Relaxed structures from a DFT study of these cases:
- HfCl4 adsorbed on a full inhibitor layer of butyl(dimethylamino)dimethylsilane (bound by SiMe2(nBu)(NMe2) → SiC8H20N* + ½ H2; 1.3 per nm²) on bare Cu(111)
- the reaction HfCl4 → HfCl3* + Cl* at a full inhibitor layer of butyl(dimethylamino)dimethylsilane (bound by SiMe2(nBu)(NMe2) → SiC8H20N* + ½ H2; 1.3 per nm²) on bare Cu(111)
- the reaction [C8H20NSi]* + HfCl4 → Cl* + [C8H20NSi]HfCl3* at a full inhibitor layer of butyl(dimethylamino)dimethylsilane (bound by SiMe2(nBu)(NMe2) → SiC8H20N* + ½ H2; 1.3 per nm²) on bare Cu(111)
- HfCl4 adsorbed on a full inhibitor layer of butyl(dimethylamino)dimethylsilane (bound by SiMe2(nBu)(NMe2) → SiC8H20N* + ½ H2; 1.3 per nm²), less one molecule per cell, on bare Cu(111)
- the reaction HfCl4 → HfCl3* + Cl* at a full inhibitor layer of butyl(dimethylamino)dimethylsilane (bound by SiMe2(nBu)(NMe2) → SiC8H20N* + ½ H2; 1.3 per nm²), less one molecule per cell, on bare Cu(111)

They can include metastable forms and reference structures, such as a clean host or a free molecule. Learned potentials proposed many of the starting structures, and made any amorphous part.

A slab (C8Cl4Cu108H20HfNSi), relaxed in r2SCAN+rVV10 with the first 54 atoms held:
143
Lattice="13.0813 0 0 -6.5407 11.3288 0 0 0 25" pbc="T T F"
Cu 2.907 0 6
Cu 7.267 0 6
Cu 11.628 0 6
Cu 0.727 1.259 6
Cu 5.087 1.259 6
Cu 9.448 1.259 6
Cu -1.454 2.518 6
Cu 2.907 2.518 6
Cu 7.267 2.518 6
Cu 0.727 3.776 6
Cu 5.087 3.776 6
Cu 9.448 3.776 6
Cu -1.454 5.035 6
Cu 2.907 5.035 6
Cu 7.267 5.035 6
Cu -3.634 6.294 6
Cu 0.727 6.294 6
Cu 5.087 6.294 6
Cu -1.454 7.553 6
Cu 2.907 7.553 6
Cu 7.267 7.553 6
Cu -3.634 8.811 6
Cu 0.727 8.811 6
Cu 5.087 8.811 6
Cu -5.814 10.07 6
Cu -1.453 10.07 6
Cu 2.907 10.07 6
Cu 1.454 0 8.056
Cu 5.814 0 8.056
Cu 10.174 0 8.056
Cu -0.727 1.259 8.056
Cu 3.634 1.259 8.056
Cu 7.994 1.259 8.056
Cu 1.454 2.518 8.056
Cu 5.814 2.518 8.056
Cu 10.174 2.518 8.056
Cu -0.727 3.776 8.056
Cu 3.634 3.776 8.056
Cu 7.994 3.776 8.056
Cu -2.907 5.035 8.056
Cu 1.454 5.035 8.056
Cu 5.814 5.035 8.056
Cu -0.727 6.294 8.056
Cu 3.634 6.294 8.056
Cu 7.994 6.294 8.056
Cu -2.907 7.553 8.056
Cu 1.454 7.553 8.056
Cu 5.814 7.553 8.056
Cu -5.087 8.811 8.056
Cu -0.727 8.811 8.056
Cu 3.634 8.811 8.056
Cu -2.907 10.07 8.056
Cu 1.454 10.07 8.056
Cu 5.814 10.07 8.056
Cu 2.17 1.237 10.087
Cu 6.53 1.24 10.086
Cu 10.886 1.242 10.083
Cu -0.007 2.5 10.08
Cu 4.348 2.5 10.087
Cu 8.711 2.504 10.078
Cu -2.173 3.789 10.119
Cu 2.176 3.763 10.093
Cu 6.532 3.759 10.08
Cu -0.017 5.021 10.097
Cu 4.353 5.029 10.115
Cu 8.725 5.043 10.125
Cu -2.211 6.278 10.136
Cu 2.153 6.269 10.103
Cu 6.51 6.278 10.114
Cu -0.006 7.528 10.086
Cu 4.36 7.52 10.075
Cu 8.722 7.515 10.129
Cu -2.179 8.778 10.107
Cu 2.175 8.816 10.08
Cu 6.532 8.8 10.077
Cu -4.37 10.051 10.083
Cu -0.011 10.054 10.088
Cu 4.335 10.052 10.109
Cu -2.195 11.315 10.084
Cu 2.176 11.297 10.122
Cu 6.529 11.311 10.088
Cu 0.725 1.223 12.125
Cu 5.072 1.228 12.126
Cu 9.438 1.251 12.107
Cu 2.899 2.48 12.119
Cu 7.257 2.488 12.117
Cu 11.626 2.493 12.094
Cu 0.731 3.715 12.101
Cu 5.08 3.717 12.106
Cu 9.436 3.736 12.099
Cu 2.878 4.996 12.14
Cu 7.231 4.989 12.091
Cu 2.885 7.546 12.057
Cu -1.451 7.553 12.142
Cu 7.23 7.551 12.101
Cu -3.647 8.815 12.101
Cu 0.729 8.813 12.095
Cu 5.072 8.779 12.115
Cu 7.251 10.049 12.115
Cu -1.467 10.06 12.116
Cu -3.647 11.307 12.126
Cu 0.692 11.321 12.119
Cu 5.094 11.317 12.112
Cu -1.446 5.041 12.202
Cu 0.736 6.267 12.176
Cu 5.065 6.28 12.229
Cu 9.378 6.265 12.347
Cu 2.906 10.05 12.256
C -0.868 6.21 13.851
H -0.926 7.305 14.057
H 0.123 5.951 14.261
H 10.336 3.253 14.401
H -0.221 3.355 14.535
Cl 4.439 5.653 14.514
N 9.365 6.275 14.526
H 8.306 8.11 14.538
Hf 3.644 8.035 14.559
Cl 2.839 10.362 14.647
H 11.709 1.157 14.681
H 8.238 4.482 14.703
H 7.279 5.975 14.706
H -3.016 8.284 14.659
H 1.137 1.256 14.795
C -3.869 7.678 14.976
C 8.21 5.516 15.053
Si -2.135 5.584 15.073
C 10.849 3.725 15.255
C -0.841 3.103 15.413
C -0.863 1.587 15.557
C 0.534 0.999 15.675
Cl 5.629 8.636 15.668
H -6.033 11.24 15.749
Cl 1.851 7.352 15.917
H 10.237 3.493 16.136
H -3.962 7.737 16.067
H 8.195 5.524 16.151
H -0.323 3.542 16.275
H 11.609 1.305 16.422
H 1.056 1.391 16.552
H -1.548 7.358 16.741
C -1.735 6.283 16.762
H -0.827 5.808 17.14
H -2.534 6.087 17.483

A slab (C8Cu108H20NSi), relaxed in r2SCAN+rVV10 with the first 54 atoms held:
138
Lattice="13.0813 0 0 -6.5407 11.3288 0 0 0 25" pbc="T T F"
Cu 2.907 0 6
Cu 7.267 0 6
Cu 11.628 0 6
Cu 0.727 1.259 6
Cu 5.087 1.259 6
Cu 9.448 1.259 6
Cu -1.454 2.518 6
Cu 2.907 2.518 6
Cu 7.267 2.518 6
Cu 0.727 3.776 6
Cu 5.087 3.776 6
Cu 9.448 3.776 6
Cu -1.454 5.035 6
Cu 2.907 5.035 6
Cu 7.267 5.035 6
Cu -3.634 6.294 6
Cu 0.727 6.294 6
Cu 5.087 6.294 6
Cu -1.454 7.553 6
Cu 2.907 7.553 6
Cu 7.267 7.553 6
Cu -3.634 8.811 6
Cu 0.727 8.811 6
Cu 5.087 8.811 6
Cu -5.814 10.07 6
Cu -1.453 10.07 6
Cu 2.907 10.07 6
Cu 1.454 0 8.056
Cu 5.814 0 8.056
Cu 10.174 0 8.056
Cu -0.727 1.259 8.056
Cu 3.634 1.259 8.056
Cu 7.994 1.259 8.056
Cu 1.454 2.518 8.056
Cu 5.814 2.518 8.056
Cu 10.174 2.518 8.056
Cu -0.727 3.776 8.056
Cu 3.634 3.776 8.056
Cu 7.994 3.776 8.056
Cu -2.907 5.035 8.056
Cu 1.454 5.035 8.056
Cu 5.814 5.035 8.056
Cu -0.727 6.294 8.056
Cu 3.634 6.294 8.056
Cu 7.994 6.294 8.056
Cu -2.907 7.553 8.056
Cu 1.454 7.553 8.056
Cu 5.814 7.553 8.056
Cu -5.087 8.811 8.056
Cu -0.727 8.811 8.056
Cu 3.634 8.811 8.056
Cu -2.907 10.07 8.056
Cu 1.454 10.07 8.056
Cu 5.814 10.07 8.056
Cu 2.175 1.245 10.097
Cu 6.532 1.242 10.096
Cu 10.888 1.246 10.089
Cu -0.007 2.505 10.087
Cu 4.354 2.504 10.096
Cu 8.714 2.505 10.086
Cu -2.171 3.794 10.128
Cu 2.176 3.765 10.092
Cu 6.534 3.759 10.088
Cu -0.015 5.026 10.101
Cu 4.355 5.021 10.093
Cu 8.724 5.043 10.135
Cu -2.21 6.28 10.146
Cu 2.157 6.278 10.12
Cu 6.528 6.28 10.089
Cu -0.007 7.534 10.095
Cu 4.354 7.54 10.093
Cu 8.723 7.519 10.138
Cu -2.178 8.783 10.114
Cu 2.178 8.797 10.091
Cu 6.534 8.802 10.087
Cu -4.37 10.058 10.088
Cu -0.008 10.059 10.091
Cu 4.352 10.056 10.097
Cu -2.19 11.318 10.091
Cu 2.171 11.313 10.097
Cu 6.53 11.319 10.095
Cu 0.72 1.227 12.132
Cu 5.078 1.239 12.137
Cu 9.434 1.234 12.13
Cu 2.905 2.491 12.139
Cu 7.254 2.495 12.13
Cu 11.625 2.493 12.104
Cu 0.74 3.721 12.105
Cu 5.068 3.75 12.135
Cu 9.433 3.735 12.105
Cu 2.905 5.006 12.136
Cu 7.216 5.001 12.107
Cu 5.064 6.275 12.135
Cu 2.9 7.536 12.134
Cu 7.214 7.548 12.107
Cu -3.649 8.818 12.108
Cu 0.744 8.825 12.107
Cu 5.067 8.798 12.138
Cu -1.459 10.066 12.129
Cu 2.903 10.057 12.139
Cu 7.25 10.052 12.126
Cu -3.643 11.314 12.136
Cu 0.717 11.318 12.142
Cu 5.075 11.312 12.134
Cu -1.445 5.043 12.226
Cu 0.738 6.263 12.17
Cu -1.447 7.558 12.153
Cu 9.374 6.27 12.352
C -0.88 6.198 13.893
H -0.946 7.296 14.08
H 0.117 5.941 14.291
H 10.264 3.265 14.439
H -0.304 3.246 14.584
N 9.349 6.271 14.569
H 8.288 8.1 14.575
H 8.224 4.478 14.737
H 7.266 5.964 14.723
H -3.04 8.281 14.696
H 11.503 1.118 14.754
H 0.936 1.06 14.857
C -3.888 7.672 15.019
C 8.193 5.51 15.087
Si -2.155 5.574 15.104
C 10.787 3.718 15.295
C -0.933 3.035 15.464
C 12.043 1.522 15.623
C 0.32 0.849 15.74
H -6.317 11.093 15.817
H -3.976 7.735 16.111
H 10.16 3.513 16.172
H 8.168 5.518 16.186
H -0.397 3.455 16.323
H 11.425 1.29 16.498
H 0.868 1.207 16.616
C -1.755 6.261 16.803
H -1.55 7.333 16.788
H -0.861 5.764 17.19
H -2.562 6.079 17.518

A slab (C8Cl4Cu108H20HfNSi), relaxed in r2SCAN+rVV10 with the first 54 atoms held:
143
Lattice="13.0813 0 0 -6.5407 11.3288 0 0 0 25" pbc="T T F"
Cu 2.907 0 6
Cu 7.267 0 6
Cu 11.628 0 6
Cu 0.727 1.259 6
Cu 5.087 1.259 6
Cu 9.448 1.259 6
Cu -1.454 2.518 6
Cu 2.907 2.518 6
Cu 7.267 2.518 6
Cu 0.727 3.776 6
Cu 5.087 3.776 6
Cu 9.448 3.776 6
Cu -1.454 5.035 6
Cu 2.907 5.035 6
Cu 7.267 5.035 6
Cu -3.634 6.294 6
Cu 0.727 6.294 6
Cu 5.087 6.294 6
Cu -1.454 7.553 6
Cu 2.907 7.553 6
Cu 7.267 7.553 6
Cu -3.634 8.811 6
Cu 0.727 8.811 6
Cu 5.087 8.811 6
Cu -5.814 10.07 6
Cu -1.453 10.07 6
Cu 2.907 10.07 6
Cu 1.454 0 8.056
Cu 5.814 0 8.056
Cu 10.174 0 8.056
Cu -0.727 1.259 8.056
Cu 3.634 1.259 8.056
Cu 7.994 1.259 8.056
Cu 1.454 2.518 8.056
Cu 5.814 2.518 8.056
Cu 10.174 2.518 8.056
Cu -0.727 3.776 8.056
Cu 3.634 3.776 8.056
Cu 7.994 3.776 8.056
Cu -2.907 5.035 8.056
Cu 1.454 5.035 8.056
Cu 5.814 5.035 8.056
Cu -0.727 6.294 8.056
Cu 3.634 6.294 8.056
Cu 7.994 6.294 8.056
Cu -2.907 7.553 8.056
Cu 1.454 7.553 8.056
Cu 5.814 7.553 8.056
Cu -5.087 8.811 8.056
Cu -0.727 8.811 8.056
Cu 3.634 8.811 8.056
Cu -2.907 10.07 8.056
Cu 1.454 10.07 8.056
Cu 5.814 10.07 8.056
Cu 10.891 1.244 10.087
Cu 2.185 1.257 10.127
Cu 6.531 1.253 10.063
Cu -0.006 2.5 10.08
Cu 4.349 2.507 10.119
Cu 8.711 2.505 10.092
Cu -2.17 3.793 10.123
Cu 2.183 3.767 10.11
Cu 6.519 3.753 10.125
Cu -0.014 5.03 10.093
Cu 4.352 5.014 10.113
Cu 8.73 5.04 10.127
Cu -2.209 6.283 10.143
Cu 2.161 6.267 10.147
Cu 6.531 6.277 10.087
Cu -0.006 7.545 10.101
Cu 4.349 7.54 10.088
Cu 8.723 7.513 10.136
Cu -2.18 8.786 10.111
Cu 2.166 8.804 10.097
Cu 6.534 8.798 10.086
Cu -0.009 10.05 10.061
Cu -4.371 10.055 10.088
Cu 4.351 10.053 10.095
Cu -2.195 11.316 10.074
Cu 2.176 11.317 10.076
Cu 6.53 11.312 10.09
Cu 0.703 1.214 12.129
Cu 5.112 1.193 12.116
Cu 9.438 1.228 12.128
Cu 11.611 2.486 12.1
Cu 0.692 3.722 12.075
Cu 9.437 3.736 12.1
Cu 7.24 5.008 12.105
Cu 5.088 6.312 12.111
Cu 2.897 7.565 12.124
Cu 7.227 7.554 12.11
Cu -3.646 8.81 12.107
Cu 5.068 8.809 12.138
Cu 7.25 10.048 12.125
Cu -1.449 10.064 12.125
Cu 2.903 10.072 12.138
Cu -3.636 11.29 12.146
Cu 0.728 11.316 12.074
Cu 5.076 11.31 12.132
Cu 2.876 2.446 12.188
Cu 7.267 2.471 12.168
Cu 5.114 3.746 12.191
Cu -1.454 5.046 12.216
Cu 2.878 5.062 12.182
Cu 0.712 6.284 12.169
Cu -1.457 7.566 12.154
Cu 0.734 8.85 12.155
Cu 9.383 6.268 12.361
C -0.859 6.203 13.869
Cl 3.579 3.757 14.027
H -0.944 7.296 14.072
H 0.139 5.962 14.277
H 10.318 3.243 14.417
H -0.244 3.283 14.522
Hf -0.355 11.216 14.476
N 9.369 6.254 14.551
H 8.299 8.082 14.585
H 11.626 1.118 14.718
H 8.254 4.449 14.708
H 7.288 5.933 14.731
H -3.028 8.267 14.706
H 1.065 1.146 14.768
C -3.874 7.65 15.019
C 8.223 5.476 15.072
Si -2.125 5.564 15.088
C 10.846 3.704 15.267
Cl 7.308 1.702 15.434
C -0.854 3.056 15.413
Cl 0.626 9.298 15.393
Cl -2.49 11.266 15.429
C 12.171 1.541 15.575
C 0.472 0.913 15.662
H -6.121 11.153 15.74
H -3.956 7.697 16.111
H 10.236 3.479 16.151
H 8.214 5.465 16.171
H -0.313 3.491 16.262
H 1.03 1.29 16.522
H 11.578 1.291 16.461
C -1.718 6.26 16.778
H -1.552 7.339 16.759
H -0.797 5.798 17.143
H -2.502 6.045 17.508

A slab (C8Cl4Cu108H20HfNSi), relaxed in r2SCAN+rVV10 with the first 54 atoms held:
143
Lattice="13.0813 0 0 -6.5407 11.3288 0 0 0 25" pbc="T T F"
Cu 2.907 0 6
Cu 7.267 0 6
Cu 11.628 0 6
Cu 0.727 1.259 6
Cu 5.087 1.259 6
Cu 9.448 1.259 6
Cu -1.454 2.518 6
Cu 2.907 2.518 6
Cu 7.267 2.518 6
Cu 0.727 3.776 6
Cu 5.087 3.776 6
Cu 9.448 3.776 6
Cu -1.454 5.035 6
Cu 2.907 5.035 6
Cu 7.267 5.035 6
Cu -3.634 6.294 6
Cu 0.727 6.294 6
Cu 5.087 6.294 6
Cu -1.454 7.553 6
Cu 2.907 7.553 6
Cu 7.267 7.553 6
Cu -3.634 8.811 6
Cu 0.727 8.811 6
Cu 5.087 8.811 6
Cu -5.814 10.07 6
Cu -1.453 10.07 6
Cu 2.907 10.07 6
Cu 1.454 0 8.056
Cu 5.814 0 8.056
Cu 10.174 0 8.056
Cu -0.727 1.259 8.056
Cu 3.634 1.259 8.056
Cu 7.994 1.259 8.056
Cu 1.454 2.518 8.056
Cu 5.814 2.518 8.056
Cu 10.174 2.518 8.056
Cu -0.727 3.776 8.056
Cu 3.634 3.776 8.056
Cu 7.994 3.776 8.056
Cu -2.907 5.035 8.056
Cu 1.454 5.035 8.056
Cu 5.814 5.035 8.056
Cu -0.727 6.294 8.056
Cu 3.634 6.294 8.056
Cu 7.994 6.294 8.056
Cu -2.907 7.553 8.056
Cu 1.454 7.553 8.056
Cu 5.814 7.553 8.056
Cu -5.087 8.811 8.056
Cu -0.727 8.811 8.056
Cu 3.634 8.811 8.056
Cu -2.907 10.07 8.056
Cu 1.454 10.07 8.056
Cu 5.814 10.07 8.056
Cu 6.541 1.249 10.059
Cu 10.89 1.246 10.08
Cu 2.185 1.252 10.123
Cu 0.002 2.514 10.098
Cu 4.341 2.508 10.096
Cu 8.712 2.505 10.094
Cu -2.175 3.792 10.119
Cu 2.176 3.767 10.111
Cu 6.541 3.755 10.089
Cu -0.008 5.017 10.113
Cu 4.342 5.022 10.109
Cu 8.729 5.046 10.133
Cu -2.209 6.28 10.133
Cu 2.159 6.27 10.136
Cu 6.533 6.278 10.08
Cu -0.007 7.538 10.091
Cu 4.354 7.542 10.086
Cu 8.725 7.518 10.13
Cu -2.178 8.783 10.106
Cu 2.171 8.801 10.089
Cu 6.534 8.8 10.081
Cu -4.367 10.061 10.09
Cu -0.006 10.056 10.068
Cu 4.351 10.055 10.092
Cu -2.195 11.31 10.058
Cu 2.17 11.314 10.086
Cu 6.53 11.316 10.083
Cu 0.704 1.195 12.11
Cu 5.099 1.223 12.073
Cu 9.433 1.23 12.122
Cu 11.607 2.486 12.092
Cu 0.705 3.715 12.14
Cu 5.106 3.746 12.112
Cu 9.425 3.74 12.102
Cu 7.23 5.006 12.102
Cu 5.083 6.292 12.119
Cu -1.458 7.56 12.144
Cu 2.901 7.564 12.122
Cu 7.218 7.555 12.097
Cu -3.64 8.817 12.1
Cu 0.737 8.842 12.126
Cu 5.069 8.806 12.131
Cu 7.254 10.049 12.118
Cu -1.448 10.068 12.109
Cu 2.901 10.068 12.131
Cu 0.712 11.319 12.12
Cu 5.07 11.308 12.124
Cu 2.936 2.46 12.185
Cu 7.253 2.479 12.171
Cu -1.467 5.046 12.205
Cu 2.927 5.058 12.183
Cu 0.706 6.305 12.156
Cu -3.617 11.298 12.172
Cu 9.373 6.287 12.36
C -0.884 6.131 13.885
Cl 2.182 3.792 14.028
H -0.891 7.221 14.106
H 0.086 5.8 14.291
H 9.951 3.328 14.369
Hf 5.706 0.144 14.463
H -0.654 2.982 14.467
N 9.342 6.375 14.532
H -4.628 8.3 14.542
H 8.059 4.688 14.717
H 7.242 6.259 14.723
H -2.861 8.314 14.666
H 0.335 0.678 14.795
H 10.923 1.019 14.758
C -3.765 7.787 14.98
Si -2.217 5.552 15.069
C 8.129 5.718 15.067
C 10.537 3.715 15.22
Cl 3.537 0.206 15.336
Cl 6.864 1.931 15.431
C -1.276 2.875 15.371
Cl 0.072 9.551 15.455
C 11.532 1.393 15.594
C -0.27 0.578 15.704
H 6.063 10.844 15.843
H 9.894 3.574 16.1
H -3.845 7.854 16.072
H -0.657 3.257 16.193
H 8.126 5.722 16.165
H 0.347 0.918 16.541
H 10.919 1.268 16.494
C -1.777 6.169 16.781
H -1.508 7.226 16.787
H -0.912 5.611 17.15
H -2.592 6.014 17.494
